Relaxed surfaces of Cd5Bi2 (R-3m)

Miller indices refer to the conventional cell with roughly a = 3.2 Å, c = 54.9 Å. A slab's termination, or an adsorbate's site, needn't be the most stable one. Unless it was free, the lattice is the bulk crystal's, which may come from another functional.

A (0001) slab (2 Bi and 5 Cd atoms), relaxed in r2SCAN+D4:
7
Lattice="3.3739 0 0 -1.687 2.9219 0 0 0 28.7223" pbc="T T F"
Bi 0 0 7.268
Cd 0 1.948 9.784
Cd 1.687 0.974 12.065
Cd 0 0 14.361
Cd 0 1.948 16.657
Cd 1.687 0.974 18.938
Bi 0 0 21.455

A (0001) slab (8 Bi and 20 Cd atoms), relaxed in r2SCAN+D4:
28
Lattice="5.8438 0 0 0 6.7478 0 0 0 28.7223" pbc="T T F"
Bi 0.049 0.003 7.223
Bi 2.971 1.674 7.223
Bi 0.049 3.377 7.223
Bi 2.971 5.048 7.223
Cd 0.998 1.682 9.763
Cd 3.92 3.369 9.763
Cd 0.998 5.056 9.763
Cd 3.92 6.743 9.763
Cd 4.877 1.683 12.045
Cd 1.955 3.369 12.045
Cd 4.877 5.057 12.045
Cd 1.955 6.743 12.045
Cd 2.916 1.682 14.332
Cd 5.838 3.369 14.332
Cd 2.916 5.056 14.332
Cd 5.838 6.743 14.332
Cd 0.956 1.683 16.62
Cd 3.878 3.369 16.62
Cd 0.956 5.057 16.62
Cd 3.878 6.743 16.62
Cd 4.834 1.682 18.902
Cd 1.912 3.369 18.902
Cd 4.834 5.056 18.902
Cd 1.912 6.743 18.902
Bi 5.783 0.003 21.442
Bi 2.861 1.674 21.442
Bi 5.783 3.377 21.442
Bi 2.861 5.048 21.442
